Relaxed structures from a DFT study of cyclo[CCH2CH2CHCHCH2CH2CH] adsorbed on Rh(211)

They can include metastable forms and reference structures, such as a clean host or a free molecule. Learned potentials proposed many of the starting structures, and made any amorphous part.

A slab (C8H11Rh72), relaxed in rev-vdW-DF2 with the first 36 atoms held:
91
Lattice="10.4379 0 0 -2.0876 10.227 0 0 0 25" pbc="T T F"
Rh 9.394 0.852 6
Rh 7.307 2.557 6
Rh 5.219 4.261 6
Rh 3.131 5.966 6
Rh 1.044 7.67 6
Rh -1.044 9.375 6
Rh 3.479 0 6.778
Rh 1.392 1.704 6.778
Rh -0.696 3.409 6.778
Rh 7.654 5.114 6.778
Rh 5.567 6.818 6.778
Rh 3.479 8.523 6.778
Rh 5.915 0.852 7.556
Rh 3.827 2.557 7.556
Rh 1.74 4.261 7.556
Rh -0.348 5.966 7.556
Rh 8.002 7.67 7.556
Rh 5.915 9.375 7.556
Rh 0 0 8.334
Rh 8.35 1.704 8.334
Rh 6.263 3.409 8.334
Rh 4.175 5.114 8.334
Rh 2.088 6.818 8.334
Rh 0 8.523 8.334
Rh 2.436 0.852 9.112
Rh 0.348 2.557 9.112
Rh 8.698 4.261 9.112
Rh 6.611 5.966 9.112
Rh 4.523 7.67 9.112
Rh 2.436 9.375 9.112
Rh 6.959 0 9.89
Rh 4.871 1.704 9.89
Rh 2.783 3.409 9.89
Rh 0.696 5.114 9.89
Rh -1.392 6.818 9.89
Rh 6.959 8.523 9.89
Rh 9.384 0.837 10.654
Rh 7.296 2.543 10.658
Rh 5.211 4.252 10.658
Rh 3.126 5.948 10.659
Rh 1.037 7.656 10.655
Rh -1.055 9.36 10.661
Rh 1.377 1.685 11.395
Rh 9.72 3.391 11.4
Rh 7.635 5.098 11.416
Rh 5.559 6.798 11.407
Rh 3.47 8.496 11.399
Rh 1.383 10.212 11.391
Rh 5.918 0.847 12.175
Rh 3.828 2.562 12.181
Rh 1.724 4.273 12.203
Rh -0.353 5.974 12.191
Rh 8.014 7.654 12.209
Rh 5.921 9.365 12.17
Rh 8.355 1.679 13.033
Rh 6.26 3.399 13.039
Rh 4.186 5.114 13.046
Rh 2.094 6.827 13.029
Rh 0.004 8.534 13.012
Rh -2.084 10.218 13.034
Rh 2.442 0.84 13.699
Rh 0.35 2.523 13.694
Rh 8.705 4.192 13.681
Rh 4.514 7.672 13.688
Rh 2.431 9.371 13.697
Rh 6.604 5.926 13.804
Rh 4.837 1.66 14.419
Rh 2.754 3.353 14.418
Rh 0.713 5.046 14.438
Rh 4.838 10.198 14.413
Rh 9.044 6.782 14.539
Rh 6.904 8.513 14.473
C 7.391 6.166 15.662
H 7.894 4.07 15.881
H 0.43 8.057 15.995
C 6.848 7.398 16.244
H 0.689 5.755 16.313
C -0.485 7.545 16.321
C -0.383 6.119 16.373
C 7.789 4.975 16.52
H 5.767 7.322 16.473
H -1.395 9.422 16.595
C -1.383 8.454 17.127
H 6.989 4.744 17.25
C 9.143 5.235 17.218
H -0.798 4.272 17.408
C 7.605 8.033 17.41
H 7.051 8.922 17.748
H -0.88 8.651 18.095
H 8.989 5.712 18.2
H 7.571 7.321 18.258

A slab (C8H11Rh72), relaxed in rev-vdW-DF2 with the first 36 atoms held:
91
Lattice="10.4379 0 0 -2.0876 10.227 0 0 0 25" pbc="T T F"
Rh 9.394 0.852 6
Rh 7.307 2.557 6
Rh 5.219 4.261 6
Rh 3.131 5.966 6
Rh 1.044 7.67 6
Rh -1.044 9.375 6
Rh 3.479 0 6.778
Rh 1.392 1.704 6.778
Rh -0.696 3.409 6.778
Rh 7.654 5.114 6.778
Rh 5.567 6.818 6.778
Rh 3.479 8.523 6.778
Rh 5.915 0.852 7.556
Rh 3.827 2.557 7.556
Rh 1.74 4.261 7.556
Rh -0.348 5.966 7.556
Rh 8.002 7.67 7.556
Rh 5.915 9.375 7.556
Rh 0 0 8.334
Rh 8.35 1.704 8.334
Rh 6.263 3.409 8.334
Rh 4.175 5.114 8.334
Rh 2.088 6.818 8.334
Rh 0 8.523 8.334
Rh 2.436 0.852 9.112
Rh 0.348 2.557 9.112
Rh 8.698 4.261 9.112
Rh 6.611 5.966 9.112
Rh 4.523 7.67 9.112
Rh 2.436 9.375 9.112
Rh 6.959 0 9.89
Rh 4.871 1.704 9.89
Rh 2.783 3.409 9.89
Rh 0.696 5.114 9.89
Rh -1.392 6.818 9.89
Rh 6.959 8.523 9.89
Rh 9.381 0.839 10.654
Rh 7.289 2.547 10.651
Rh 5.206 4.248 10.657
Rh 3.118 5.951 10.654
Rh 1.031 7.656 10.655
Rh -1.054 9.363 10.656
Rh 1.378 1.692 11.392
Rh 9.719 3.392 11.398
Rh 7.622 5.108 11.426
Rh 5.551 6.798 11.407
Rh 3.468 8.498 11.397
Rh 1.375 10.202 11.399
Rh 5.929 0.833 12.196
Rh 3.831 2.555 12.179
Rh 1.734 4.266 12.178
Rh -0.353 5.964 12.165
Rh 8 7.689 12.207
Rh 5.931 9.373 12.204
Rh 0.005 0.002 13.004
Rh 8.356 1.71 13.021
Rh 6.264 3.398 13.03
Rh 4.162 5.115 13.04
Rh 2.069 6.816 13.035
Rh -0.005 8.521 13.037
Rh 2.424 0.854 13.696
Rh 0.347 2.556 13.695
Rh 8.703 4.246 13.695
Rh 6.589 5.949 13.717
Rh 4.469 7.663 13.684
Rh 2.413 9.361 13.694
Rh 6.884 0.007 14.449
Rh 4.826 1.66 14.412
Rh 2.75 3.368 14.415
Rh 0.661 5.079 14.418
Rh -1.381 6.765 14.481
Rh 6.97 8.532 14.623
H 6.398 5.762 15.64
H 9.79 0.735 15.688
C 6.605 6.826 16.002
C 7.966 7.233 16.058
C 7.498 9.983 16.142
H 7.547 0.384 16.197
C 6.111 9.671 16.31
H -0.867 9.687 16.416
H 4.546 7.044 16.48
C 5.513 7.247 16.973
C -1.793 9.46 16.972
C 8.581 7.947 17.242
H -0.84 7.562 17.415
C 5.572 8.73 17.385
H 4.556 9.053 17.657
H 5.542 6.598 17.87
H -1.734 10.024 17.924
H 8.002 7.718 18.153
H 6.186 8.852 18.293

A slab (C8H11Rh72), relaxed in rev-vdW-DF2 with the first 36 atoms held:
91
Lattice="10.4379 0 0 -2.0876 10.227 0 0 0 25" pbc="T T F"
Rh 9.394 0.852 6
Rh 7.307 2.557 6
Rh 5.219 4.261 6
Rh 3.131 5.966 6
Rh 1.044 7.67 6
Rh -1.044 9.375 6
Rh 3.479 0 6.778
Rh 1.392 1.704 6.778
Rh -0.696 3.409 6.778
Rh 7.654 5.114 6.778
Rh 5.567 6.818 6.778
Rh 3.479 8.523 6.778
Rh 5.915 0.852 7.556
Rh 3.827 2.557 7.556
Rh 1.74 4.261 7.556
Rh -0.348 5.966 7.556
Rh 8.002 7.67 7.556
Rh 5.915 9.375 7.556
Rh 0 0 8.334
Rh 8.35 1.704 8.334
Rh 6.263 3.409 8.334
Rh 4.175 5.114 8.334
Rh 2.088 6.818 8.334
Rh 0 8.523 8.334
Rh 2.436 0.852 9.112
Rh 0.348 2.557 9.112
Rh 8.698 4.261 9.112
Rh 6.611 5.966 9.112
Rh 4.523 7.67 9.112
Rh 2.436 9.375 9.112
Rh 6.959 0 9.89
Rh 4.871 1.704 9.89
Rh 2.783 3.409 9.89
Rh 0.696 5.114 9.89
Rh -1.392 6.818 9.89
Rh 6.959 8.523 9.89
Rh 9.383 0.834 10.639
Rh 3.12 5.95 10.649
Rh 7.283 2.541 10.655
Rh 5.212 4.239 10.665
Rh 1.03 7.651 10.653
Rh -1.052 9.356 10.653
Rh 1.379 1.678 11.398
Rh 9.725 3.386 11.389
Rh 7.627 5.079 11.407
Rh 5.546 6.795 11.392
Rh 3.459 8.509 11.399
Rh 1.377 10.204 11.399
Rh 5.891 0.87 12.227
Rh 3.828 2.549 12.189
Rh 1.761 4.252 12.196
Rh -0.345 5.961 12.179
Rh 8.003 7.667 12.174
Rh 5.911 9.385 12.17
Rh 8.371 1.713 12.966
Rh 4.183 5.107 13.001
Rh 2.103 6.803 13.036
Rh 0.007 8.521 13.036
Rh 8.335 10.22 13.027
Rh 6.301 3.429 13.192
Rh 2.409 0.824 13.67
Rh 0.332 2.542 13.687
Rh 8.734 4.277 13.707
Rh 6.609 6 13.7
Rh 4.517 7.687 13.691
Rh 2.414 9.325 13.689
Rh 2.699 3.381 14.447
Rh 0.668 5.075 14.414
Rh 9.028 6.801 14.414
Rh 6.929 8.494 14.416
Rh 4.874 10.157 14.466
Rh 4.769 1.64 14.638
H 7.763 1.517 15.235
C 6.251 3.045 15.175
H 5.588 5.052 15.572
C 6.728 1.784 15.698
C 5.826 4.133 16.146
C 3.764 2.613 16.366
H 2.642 2.792 16.355
H 3.244 0.53 16.586
C 4.086 1.232 16.612
H 6.678 4.389 16.802
C 4.575 3.752 16.978
H 3.929 4.638 17.067
C 6.596 1.443 17.181
H 3.251 9.918 17.344
C 5.238 0.779 17.489
H 7.406 0.756 17.468
H 6.739 2.356 17.784
H 4.867 3.472 18.005
H 4.972 0.929 18.554

A slab (C8H11Rh72), relaxed in rev-vdW-DF2 with the first 36 atoms held:
91
Lattice="10.4379 0 0 -2.0876 10.227 0 0 0 25" pbc="T T F"
Rh 9.394 0.852 6
Rh 7.307 2.557 6
Rh 5.219 4.261 6
Rh 3.131 5.966 6
Rh 1.044 7.67 6
Rh -1.044 9.375 6
Rh 3.479 0 6.778
Rh 1.392 1.704 6.778
Rh -0.696 3.409 6.778
Rh 7.654 5.114 6.778
Rh 5.567 6.818 6.778
Rh 3.479 8.523 6.778
Rh 5.915 0.852 7.556
Rh 3.827 2.557 7.556
Rh 1.74 4.261 7.556
Rh -0.348 5.966 7.556
Rh 8.002 7.67 7.556
Rh 5.915 9.375 7.556
Rh 0 0 8.334
Rh 8.35 1.704 8.334
Rh 6.263 3.409 8.334
Rh 4.175 5.114 8.334
Rh 2.088 6.818 8.334
Rh 0 8.523 8.334
Rh 2.436 0.852 9.112
Rh 0.348 2.557 9.112
Rh 8.698 4.261 9.112
Rh 6.611 5.966 9.112
Rh 4.523 7.67 9.112
Rh 2.436 9.375 9.112
Rh 6.959 0 9.89
Rh 4.871 1.704 9.89
Rh 2.783 3.409 9.89
Rh 0.696 5.114 9.89
Rh -1.392 6.818 9.89
Rh 6.959 8.523 9.89
Rh -1.054 9.359 10.64
Rh 9.373 0.838 10.653
Rh 7.301 2.536 10.665
Rh 5.209 4.245 10.652
Rh 3.12 5.945 10.656
Rh 1.034 7.651 10.653
Rh 1.375 1.682 11.384
Rh 9.712 3.37 11.411
Rh 7.634 5.091 11.397
Rh 5.548 6.801 11.403
Rh 3.462 8.498 11.398
Rh 1.377 10.201 11.394
Rh 5.912 0.848 12.186
Rh 3.848 2.544 12.2
Rh 1.744 4.257 12.176
Rh -0.349 5.96 12.177
Rh 7.996 7.678 12.183
Rh 5.896 9.391 12.21
Rh 6.282 3.394 13.013
Rh 4.193 5.099 13.04
Rh 2.099 6.811 13.032
Rh -0.016 8.51 13.03
Rh -2.068 10.224 12.967
Rh 8.403 1.692 13.234
Rh 2.418 0.836 13.688
Rh 0.392 2.571 13.699
Rh 8.696 4.28 13.705
Rh 6.608 5.961 13.704
Rh 4.521 7.631 13.695
Rh 2.38 9.341 13.67
Rh 4.789 1.666 14.444
Rh 2.757 3.371 14.417
Rh 0.678 5.091 14.417
Rh 9.019 6.783 14.419
Rh 6.948 8.545 14.443
Rh 4.779 10.171 14.54
C 8.411 1.156 15.207
H 10.312 0.175 15.571
H 7.758 3.171 15.596
C 9.219 0.025 15.718
C 8.005 2.261 16.18
C 5.955 0.768 16.387
H 4.839 0.916 16.392
H 3.443 8.89 16.496
C 4.257 9.624 16.543
H 8.868 2.523 16.82
C 6.762 1.893 17.019
H 6.124 2.782 17.129
H 5.553 8.062 17.119
C 6.815 9.816 17.153
C 5.443 9.135 17.352
H 7.595 9.114 17.486
H 8.996 0.471 17.814
H 7.059 1.588 18.038
H 5.174 9.186 18.427

A slab (C8H11Rh72), relaxed in rev-vdW-DF2 with the first 36 atoms held:
91
Lattice="10.4379 0 0 -2.0876 10.227 0 0 0 25" pbc="T T F"
Rh 9.394 0.852 6
Rh 7.307 2.557 6
Rh 5.219 4.261 6
Rh 3.131 5.966 6
Rh 1.044 7.67 6
Rh -1.044 9.375 6
Rh 3.479 0 6.778
Rh 1.392 1.704 6.778
Rh -0.696 3.409 6.778
Rh 7.654 5.114 6.778
Rh 5.567 6.818 6.778
Rh 3.479 8.523 6.778
Rh 5.915 0.852 7.556
Rh 3.827 2.557 7.556
Rh 1.74 4.261 7.556
Rh -0.348 5.966 7.556
Rh 8.002 7.67 7.556
Rh 5.915 9.375 7.556
Rh 0 0 8.334
Rh 8.35 1.704 8.334
Rh 6.263 3.409 8.334
Rh 4.175 5.114 8.334
Rh 2.088 6.818 8.334
Rh 0 8.523 8.334
Rh 2.436 0.852 9.112
Rh 0.348 2.557 9.112
Rh 8.698 4.261 9.112
Rh 6.611 5.966 9.112
Rh 4.523 7.67 9.112
Rh 2.436 9.375 9.112
Rh 6.959 0 9.89
Rh 4.871 1.704 9.89
Rh 2.783 3.409 9.89
Rh 0.696 5.114 9.89
Rh -1.392 6.818 9.89
Rh 6.959 8.523 9.89
Rh 9.382 0.84 10.655
Rh 7.291 2.546 10.66
Rh 5.211 4.25 10.658
Rh 3.122 5.952 10.656
Rh 1.029 7.654 10.655
Rh -1.055 9.361 10.657
Rh 1.38 1.692 11.39
Rh 9.718 3.395 11.398
Rh 7.636 5.099 11.407
Rh 5.56 6.794 11.419
Rh 3.465 8.494 11.398
Rh 1.382 10.214 11.388
Rh 5.93 0.837 12.2
Rh 3.835 2.557 12.18
Rh 1.738 4.262 12.172
Rh -0.377 5.978 12.197
Rh 7.987 7.681 12.207
Rh 5.923 9.37 12.188
Rh 0.006 0.001 13.018
Rh 8.356 1.702 13.025
Rh 4.168 5.108 13.038
Rh 2.064 6.814 13.035
Rh -0.005 8.538 13.013
Rh 6.265 3.42 13.053
Rh 2.427 0.848 13.695
Rh 0.346 2.543 13.693
Rh 8.705 4.232 13.685
Rh 4.451 7.662 13.677
Rh 2.4 9.369 13.69
Rh 6.579 5.953 13.794
Rh 6.885 0.002 14.438
Rh 4.826 1.662 14.418
Rh 2.752 3.361 14.417
Rh 0.689 5.041 14.408
Rh -1.318 6.763 14.5
Rh 6.907 8.521 14.55
C 6.653 6.801 15.655
H 4.498 6.758 15.843
H -0.71 7.721 16.016
H 9.924 0.226 16.097
C 7.946 6.395 16.202
H 7.557 0.121 16.327
C 6.007 9.352 16.366
C 7.439 9.474 16.388
C 5.391 6.888 16.496
H 7.997 5.373 16.607
C 8.919 7.375 16.8
H 5.354 6.065 17.235
C 5.294 8.275 17.175
H 4.235 8.544 17.303
C 8.332 8.693 17.333
H -0.892 6.876 17.554
H -1.268 9.345 17.627
H 5.736 8.231 18.188
H 7.779 8.45 18.259
